Relaxed crystal structures

SiSe2 (Pna21), relaxed in r2SCAN+rVV10:
{"group": "Pna2_1", "cell": {"a": 6.182, "b": 8.062, "c": 6.094}, "sites": [["Si", "4a", 0.0723, 0.1245, 0.375], ["Se", "4a", 0.0527, 0.1242, -0.0019], ["Se", "4a", 0.077, 0.6343, 0.9979]]}
